Relaxed structures: amorphous Hf63Zr30Mg7 oxide

A learned potential made each cell by melting and quenching, and DFT then relaxed it at 0 K.

A cell of the glass, with its volume free (Hf21Mg2O64Zr10), relaxed in r2SCAN+rVV10:
97
Lattice="10.4927 0 0 0 10.4927 0 0 0 10.4927" pbc="T T T"
Hf 1.363 8.388 0.107
O 3.312 8.969 0.287
Hf 6.135 4.082 0.352
O 3.371 6.159 0.371
O 6.846 2.276 0.55
Hf 8.902 2.288 0.528
Hf 4.954 7.659 0.541
Hf 9.484 5.893 0.649
O 2.274 3.859 0.853
Zr 6.574 0.159 1.109
O 0.188 1.462 1.208
O 0.513 7.051 1.308
O 2.988 1.578 1.917
O 4.96 3.746 1.949
O 9.875 3.974 1.938
O 5.153 9.283 1.886
O 1.368 9.446 2.079
Hf 3.457 5.179 2.166
O 8.387 1.398 2.308
O 4.968 6.613 2.324
Hf 3.381 10.071 2.318
Hf 1.093 2.855 2.429
O 8.407 6.241 2.409
O 7.969 9.471 2.381
Zr 10.021 0.123 2.713
O 5.715 1.147 2.799
O 1.886 5.907 3.225
O 2.706 3.594 3.385
O 3.23 8.389 3.46
Hf 8.086 7.93 3.583
O 0.748 1.387 3.729
Hf 4.314 2.427 3.689
O 9.993 8.808 3.741
Zr 9.292 4.872 3.819
Hf 1.284 7.8 3.75
Zr 7.301 1.414 4.087
O 3.551 0.594 4.224
O 4.184 5.187 4.326
O 6.21 8.236 4.283
Hf 4.529 7.147 4.363
O 8.397 3.164 4.465
O 0.502 3.867 4.48
O 10.153 6.547 4.649
O 9.149 0.553 4.696
O 5.925 2.866 4.776
O 7.814 5.628 5.139
Zr 2.284 4.794 5.163
O 1.471 9.346 5.251
Mg 10.144 2.213 5.369
O 2.48 6.915 5.429
O 8.319 8.473 5.567
O 6.736 0.332 5.663
O 3.217 2.942 5.743
Hf 10.038 9.638 5.941
Hf 2.742 0.316 6.053
Hf 7.094 3.845 6.17
Hf 6.286 8.998 6.314
O 5.093 7.179 6.369
O 4.156 9.365 6.426
Zr 9.129 6.646 6.58
O 0.779 0.949 6.67
O 8.72 2.714 6.92
O 5.444 4.789 6.957
O 10.436 5.071 6.997
O 10.415 8.025 7.106
Zr 2.877 7.621 7.335
Mg 7.42 1.082 7.492
O 6.171 2.554 7.499
Hf 4.208 3.227 7.538
O 2.996 5.361 7.516
O 3.826 1.174 7.646
O 7.39 7.747 7.69
O 9.075 10.34 7.69
O 7.858 5.217 7.754
O 2.263 9.548 7.964
Hf 5.977 6.347 8.076
O 6.238 10.05 8.132
Zr 9.45 4.028 8.355
Hf 0.553 0.575 8.704
O 2.421 3.158 8.768
O 4.528 7.831 8.77
Hf 4.254 10.055 8.817
O 1.766 7.145 9.037
O 9.988 2.216 9.246
Zr 8.271 9.057 9.258
Zr 2.198 5.116 9.467
O 4.689 3.582 9.624
O 2.163 0.7 9.85
O 0.221 4.948 9.781
O 10.415 9.488 9.811
O 8.874 7.248 9.92
O 6.036 6.022 10.101
O 8.23 0.366 10.307
O 8.268 4.226 10.31
O 4.803 0.744 10.387
O 6.563 8.815 10.419
Hf 3.282 2.193 10.463

A cell of the glass, with its volume free (Hf21Mg3O65Zr10), relaxed in r2SCAN+rVV10:
99
Lattice="10.6999 0 0 0 10.6999 0 0 0 10.6999" pbc="T T T"
O 8.886 2.283 0.044
O 0.5 0.649 0.136
O 6.169 9.99 0.171
O 2.125 7.78 0.265
O 3.445 9.918 0.357
Hf 7.884 9.032 0.501
O 3.288 2.014 0.893
O 5.666 3.992 1.012
O 9.944 5.882 0.951
Zr 4.883 0.532 1.224
O 0.135 3.12 1.446
O 6.905 1.769 1.458
Hf 3.986 5.171 1.477
Zr 1.57 1.502 1.652
O 2.056 5.226 1.773
O 4.222 7.117 1.84
O 7.363 7.681 1.956
Zr 2.733 8.729 1.989
O 8.678 10.292 1.974
O 8.197 3.975 2.05
Hf 8.943 1.851 2.174
O 0.743 8.608 2.448
Zr 8.365 5.929 2.609
O 2.553 0.039 2.699
O 4.952 9.616 2.653
Hf 6.193 3.121 2.924
O 10.611 0.841 3.003
Hf 0.73 4.513 3.003
O 5.016 1.432 3.089
O 4.244 3.922 3.13
O 6.279 5.648 3.187
Zr 5.623 7.762 3.157
Hf 9.988 9.496 3.345
O 1.838 2.683 3.54
O 10.193 5.971 3.56
O 7.881 2.031 3.841
O 10.091 3.211 4.004
O 3.199 8.359 4.018
Hf 3.898 0.2 4.276
O 8.939 8.095 4.288
O 1.758 5.192 4.628
O 8.137 5.486 4.734
O 4.206 5.895 4.834
Zr 0.446 1.585 4.907
Zr 3.295 3.856 4.867
O 6.421 3.462 5.059
O 6.189 7.621 5.088
O 10.344 10.282 5.243
Hf 8.609 3.489 5.334
O 3.94 1.948 5.381
Zr 2.611 7.017 5.403
Hf 6.119 5.57 5.457
Hf 9.703 6.664 5.525
O 5.132 10.068 5.505
O 2.088 0.207 5.639
O 0.695 7.769 5.801
O 9.461 1.889 6.197
O 1.573 2.78 6.208
O 10.174 4.749 6.35
Mg 8.775 0.057 6.398
O 4.59 4.276 6.606
O 3.248 8.341 6.818
Zr 5.454 8.688 6.816
Hf 1.091 9.476 6.923
O 7.5 4.501 6.978
Hf 3.018 1.468 7.189
Hf 6.043 2.985 7.204
O 2.338 5.592 7.239
O 7.267 9.792 7.313
O 5.819 6.521 7.366
O 8.819 7.104 7.352
Hf 0.928 4.174 7.64
O 4.975 1.347 7.661
O 10.125 10.283 7.847
O 2.282 10.593 8.224
O 2.716 3.044 8.415
Zr 4.011 5.426 8.435
O 7.382 2.01 8.477
Hf 7.491 6.057 8.471
Mg 8.774 8.815 8.492
O 4.873 9.589 8.543
O 1.152 8.223 8.618
O 10.597 2.869 8.911
O 5.67 4.059 8.927
Hf 6.339 0.196 8.965
O 4.087 7.18 9.22
O 0.332 5.378 9.289
Hf 3.069 8.851 9.331
Hf 9.938 1 9.431
O 7.382 7.689 9.585
O 8.286 10.501 9.687
O 8.124 4.681 9.851
Mg 3.855 2.892 9.989
O 5.375 1.623 10.153
O 3.504 4.79 10.277
Hf 0.409 7.163 10.31
Hf 6.913 3.033 10.425
O 9.688 8.478 10.373
Hf 9.954 4.142 10.546

A cell of the glass, with its volume free (Hf22Mg2O66Zr10), relaxed in r2SCAN+rVV10:
100
Lattice="10.8659 0 0 0 10.8659 0 0 0 10.8659" pbc="T T T"
O 1.156 6.698 0.136
Hf 2.08 0.669 0.168
O 1.245 2.636 0.285
O 6.556 4.4 0.371
O 5.312 7.036 0.527
Zr 1.609 4.791 0.603
Mg 4.638 5.057 0.737
O 9.428 1.741 0.819
Hf 7.518 2.557 0.832
Hf 1.164 8.396 1.063
O 9.933 8.636 1.125
O 4.708 9.896 1.301
O 6.632 0.873 1.492
O 0.91 10.54 1.488
O 3.189 1.415 1.735
Zr 7.365 5.807 1.769
O 3.21 4.254 1.86
O 2.885 7.933 2.146
O 7.299 7.853 2.272
Zr 5.049 8.053 2.256
Zr 10.198 0.668 2.458
O 7.629 3.766 2.523
O 0.801 4.613 2.518
O 9.197 5.987 2.625
O 5.541 5.835 2.717
Hf 9.224 8.069 2.922
Hf 4.367 0.334 2.95
O 0.476 7.631 3.01
O 0.645 1.774 3.215
Zr 2.265 3.085 3.201
O 8.976 10.005 3.473
O 8.687 1.563 3.628
O 5.786 9.694 3.731
O 5.804 1.521 3.88
O 3.113 9.932 3.892
Hf 10.759 5.507 4.046
Hf 2.232 8.066 4.149
O 4.273 7.521 4.239
O 3.194 1.491 4.345
Hf 7.352 0.108 4.367
Hf 7.913 3.199 4.445
O 3.764 3.945 4.512
Hf 4.953 5.611 4.737
O 0.97 3.849 4.924
O 9.303 7.225 4.912
O 9.167 4.58 5.073
O 0.951 9.374 5.123
O 6.288 4.15 5.155
O 1.147 6.645 5.234
Zr 4.825 2.451 5.45
O 6.483 6.968 5.493
Hf 5.227 8.803 5.743
Hf 2.446 10.788 5.713
O 7.326 1.775 5.903
O 7.042 9.827 5.928
O 4.598 0.087 6.097
Hf 10.677 8.059 6.199
O 3.181 8.721 6.287
O 0.634 0.866 6.397
Zr 8.027 6.003 6.361
O 4.225 5.832 6.538
Hf 1.185 2.821 6.571
O 9.368 9.529 6.622
O 3.02 1.983 6.72
O 9.967 6.316 7.26
O 5.303 2.621 7.496
O 7.719 4.259 7.54
O 2.049 4.255 7.73
O 5.712 8.679 7.725
O 2.611 10.605 7.849
O 10.621 3.258 7.946
O 0.574 8.839 7.911
Zr 7.639 9.695 7.909
Hf 4.276 0.905 7.999
Hf 7.288 2.218 8.048
Zr 10.538 10.675 7.993
O 8.79 0.914 8.13
O 1.807 6.679 8.21
O 7.568 6.912 8.194
Hf 0.395 5.29 8.348
O 6.209 0.286 8.382
Hf 3.557 5.539 8.353
Hf 2.474 8.663 8.462
O 5.574 5.471 9.072
O 3.919 7.457 9.132
O 9.226 9.505 9.175
Hf 7.482 5.063 9.433
Hf 5.856 7.509 9.424
O 0.555 0.862 9.528
O 8.448 3.261 9.816
O 3.929 0.658 10
Hf 10.421 2.577 9.979
O 6.43 1.962 10.064
O 6.82 9.211 10.134
O 10.767 4.609 10.151
O 3.205 4.8 10.23
O 2.083 9.43 10.34
Mg 8.65 8.403 10.615
Zr 5.805 0.075 10.696
O 7.984 6.536 10.713

A cell of the glass, with its volume free (Hf21Mg3O65Zr10), relaxed in r2SCAN+rVV10:
99
Lattice="10.7374 0 0 0 10.7374 0 0 0 10.7374" pbc="T T T"
Hf 2.871 9.578 0.02
O 7.31 0.591 0.061
O 2.785 2.889 0.103
Hf 5.281 6.994 0.125
O 1.069 10.675 0.06
Hf 5.346 0.902 0.459
O 5.535 2.936 0.468
Zr 10.156 4.92 0.513
Zr 10.547 8.899 0.639
Hf 8.92 1.651 0.827
O 10.683 2.813 0.902
O 6.622 5.519 0.879
O 3.929 5.527 1.015
Hf 7.404 9.46 1.015
O 3.424 0.539 1.099
Hf 2.187 6.731 1.136
O 3.769 8.066 1.125
Hf 1.574 1.579 1.151
O 9.328 10.442 1.246
O 0.093 6.88 1.303
O 8.74 8.08 1.728
Zr 4.031 3.66 1.809
O 6.195 7.857 1.815
O 1.583 8.893 1.916
O 6.003 10.467 2.128
O 9.193 5.331 2.263
Hf 7.524 6.475 2.489
O 2.332 2.952 2.605
O 8.371 1.929 2.695
Mg 4.815 8.779 2.8
O 1.135 0.72 2.93
O 1.583 5.8 2.859
O 5.24 2.428 3.027
Zr 10.521 6.751 3.506
O 4.181 4.704 3.633
Zr 1.985 9.785 3.748
O 3.303 7.753 3.835
Mg 5.544 0.621 4.001
O 6.728 5.41 4.005
O 3.977 10.137 3.989
O 0.273 8.654 4.226
O 8.535 7.262 4.306
Zr 1.489 2.382 4.379
Hf 2.816 5.868 4.502
Hf 5.658 3.68 4.608
O 5.971 8.413 4.581
Hf 8.538 1.714 4.688
O 10.375 2.327 4.798
O 7.438 10.732 4.798
O 10.023 5.202 4.86
O 7.636 3.393 5.167
O 2.114 0.822 5.357
O 1.869 4.135 5.4
O 1.096 6.65 5.363
Zr 8.178 5.444 5.53
Hf 4.285 8.567 5.638
O 5.346 1.957 5.67
Hf 7.603 8.872 5.659
O 2.305 9.132 5.963
O 3.806 6.621 6.059
O 9.47 9.344 6.247
Hf 0.477 8.418 6.322
O 5.292 4.438 6.497
Hf 0.465 5.049 6.679
O 4.517 10.373 6.725
O 7.853 7.035 6.827
O 8.945 1.457 6.921
Zr 2.522 0.189 7.249
O 9.207 4.626 7.17
O 5.282 7.987 7.429
Hf 5.153 2.532 7.579
O 0.19 6.91 7.682
O 7.391 9.683 7.67
O 0.639 10.15 7.657
O 3.042 2.136 7.84
O 2.414 5.305 7.819
Hf 4.568 5.96 7.797
Zr 9.375 10.502 8.085
Hf 9.104 2.902 8.296
O 7.033 3.122 8.318
O 0.463 3.506 8.269
Hf 5.43 9.757 8.47
Zr 8.208 7.297 8.831
O 3.216 9.796 8.799
O 4.526 4.078 8.947
O 5.345 1.056 9.007
Mg 1.721 6.743 8.972
Hf 2.377 3.686 9.062
O 6.323 5.983 9.062
O 9.564 1.257 9.442
O 3.781 6.917 9.448
O 9.436 8.887 9.523
O 9.137 5.947 9.882
Hf 6.575 4.171 10.029
O 6.903 8.246 10.079
O 1.493 8.074 10.302
O 8.5 3.498 10.441
O 1.379 5.281 10.443
O 5.042 9.698 10.493

A cell of the glass, with its volume free (Hf22Mg2O68Zr11), relaxed in r2SCAN+rVV10:
103
Lattice="10.7674 0 0 0 10.7674 0 0 0 10.7674" pbc="T T T"
O 5.532 2.176 0.019
O 3.266 4.129 0.153
Hf 1.796 2.899 0.343
O 2.829 6.862 0.35
O 10.713 1.281 0.638
Hf 9.422 7.629 0.573
O 0.265 9.007 0.569
Hf 6.933 5.165 0.677
Zr 7.191 10.074 0.652
O 7.774 3.317 1.131
O 2.637 9.809 1.177
O 0.16 3.738 1.292
O 5.368 0.126 1.538
Hf 1.645 7.959 1.502
Hf 3.831 5.537 1.599
O 0.06 6.534 1.601
O 8.864 9.38 1.606
O 7.779 6.623 1.815
O 2.289 1.701 1.89
Hf 9.422 2.473 1.922
O 5.451 4.22 1.917
Zr 1.035 0.043 1.984
Hf 6.078 2.276 1.982
O 7.756 0.969 2.175
O 2.532 4.234 2.616
O 6.745 9.258 2.783
O 4.994 6.731 2.858
Hf 0.541 4.95 2.973
O 2.37 6.65 2.983
O 10.199 0.948 3.17
O 0.708 9.087 3.165
O 9.391 4.029 3.255
O 4.746 1.568 3.537
Zr 6.962 7.317 3.543
Hf 8.68 10.228 3.49
Hf 2.794 2.543 3.694
O 3.765 9.333 3.714
Hf 5.398 10.383 3.767
O 6.784 2.929 4.015
O 1.912 0.706 4.122
O 0.902 3.144 4.241
O 8.78 8.276 4.155
O 10.708 6.138 4.443
Hf 3.654 7.407 4.374
O 7.231 0.143 4.813
Zr 0.01 8.014 4.83
O 7.275 5.886 4.909
Zr 8.236 4.035 4.962
O 5.61 7.957 5.087
Hf 0.32 1.39 5.245
Mg 2.809 10.14 5.241
O 9.046 2.087 5.297
O 3.899 3.242 5.306
O 9.937 10.295 5.314
O 2.046 8.287 5.514
Zr 5.665 2.331 5.609
O 3.982 5.893 5.673
O 4.735 0.09 5.83
O 6.525 3.941 6.446
Hf 8.5 0.415 6.535
Zr 5.898 6.374 6.533
O 1.68 0.105 6.631
O 1.706 2.645 6.674
O 9.208 4.431 6.703
O 1.174 5.116 6.752
O 10.439 7.898 6.95
Zr 3.165 4.482 6.95
O 7.422 9.455 7.122
O 10.263 1.48 7.247
O 6.729 1.298 7.368
Hf 0.037 3.514 7.523
Hf 5.48 10.013 7.622
O 7.643 6.586 7.683
O 5.077 8.036 7.712
Zr 0.94 9.419 7.795
O 3.954 2.875 8.059
O 4.855 5.478 8.054
Hf 2.489 1.408 8.222
O 9.566 10.149 8.224
Zr 0.856 6.401 8.323
Hf 8.618 8.275 8.293
O 3.734 10.589 8.449
O 2.178 8.054 8.549
Zr 8.306 4.825 8.58
O 2.578 5.511 8.781
O 8.876 2.72 8.9
O 10.397 4.924 8.938
O 1.093 0.018 9.196
O 0.902 2.609 9.214
Hf 4.016 7.098 9.327
Hf 10.122 1.04 9.426
Hf 6.952 1.911 9.383
O 10.228 7.591 9.401
O 6.696 4.011 9.508
Mg 4.679 4.023 9.569
O 6.057 10.726 9.555
O 7.858 8.581 10.13
O 2.937 1.453 10.222
O 8.425 5.9 10.288
O 4.62 8.721 10.332
O 8.296 0.741 10.376
O 5.208 5.933 10.695
Hf 4.097 10.595 10.667

A cell of the glass, with its volume free (Hf21Mg2O64Zr10), relaxed in r2SCAN+rVV10:
97
Lattice="10.7869 0 0 0 10.7869 0 0 0 10.7869" pbc="T T T"
Hf 5.025 3.426 0.021
O 8.953 4.207 0.404
Zr 5.883 6.634 0.417
Hf 2.286 5.129 0.531
O 3.781 6.503 0.486
O 0.911 10.683 0.543
O 5.059 0.062 0.562
O 0.691 6.517 0.698
Zr 0.654 8.618 0.746
O 6.552 8.493 0.861
Hf 2.987 0.371 1.042
O 2.885 9.135 0.958
Hf 9.87 0.66 1.349
O 6.412 2.235 1.273
O 7.989 10.725 1.326
O 3.607 3.612 1.509
O 6.046 4.725 1.532
Mg 8.372 8.713 1.543
Hf 7.885 3.437 1.868
O 8.704 6.628 1.894
Hf 6.216 0.448 2.307
O 9.387 2.236 2.319
Hf 3.22 7.66 2.286
O 10.126 9.575 2.278
O 1.878 1.364 2.39
O 5.188 6.902 2.53
O 2.705 5.708 2.647
O 1.307 8.122 2.748
O 4.264 0.627 2.826
Hf 4.469 4.827 2.99
O 7.881 4.259 3.695
Hf 9.119 5.988 3.731
O 6.68 9.556 3.665
O 0.027 4.986 3.772
O 7.132 1.491 3.935
O 3.752 8.605 3.98
Hf 2.915 1.554 4.096
Hf 0.313 9.115 4.16
O 4.16 3.274 4.339
Hf 5.698 7.697 4.332
O 7.448 6.897 4.636
O 9.748 7.742 4.647
O 1.595 10.713 4.73
O 4.919 5.716 4.827
O 9.831 10.686 4.853
Hf 7.866 10.519 5.065
O 1.44 2.586 5.153
Hf 7.797 2.967 5.317
O 9.711 2.645 5.617
Hf 0.249 4.269 5.567
O 3.876 0.522 5.707
O 1.329 8.426 5.816
Zr 3.17 9.433 5.812
O 9.255 5.328 5.893
Hf 0.328 1.079 6.082
O 5.122 8.45 6.098
Hf 4.731 4.042 6.209
O 7.763 1.168 6.428
Hf 8.568 7.232 6.386
O 6.787 4.225 6.529
O 7.953 9.189 6.507
O 1.267 5.558 6.748
O 5.461 2.183 6.851
O 3.164 3.12 7.206
O 1.949 0.412 7.372
O 4.05 5.488 7.468
O 6.902 6.717 7.465
O 3.116 8.354 7.608
O 10.239 0.251 7.731
Hf 4.841 7.27 7.699
O 9.955 7.834 7.706
Zr 3.828 1.264 7.841
O 0.457 3.065 7.77
Zr 1.215 7.512 7.781
Zr 6.841 1.364 8.232
Mg 9.059 9.553 8.197
Hf 2.061 4.415 8.336
O 5.201 10.572 8.302
Zr 7.435 5.036 8.544
O 8.002 2.985 8.727
O 9.464 5.249 8.875
Zr 0.924 0.225 9.211
O 1.881 6.256 9.194
O 7.658 10.495 9.206
O 0.998 9.027 9.346
O 5.304 2.102 9.379
Zr 10.001 3.251 9.4
O 5.281 7.874 9.519
O 5.822 4.911 9.717
O 2.772 1.005 9.832
O 3.346 4.081 9.873
Zr 6.004 9.699 10.04
O 7.637 6.491 10.11
O 10.082 1.387 10.229
O 0.854 4.065 10.217
Hf 9.514 6.206 10.776
O 9.595 8.296 10.758
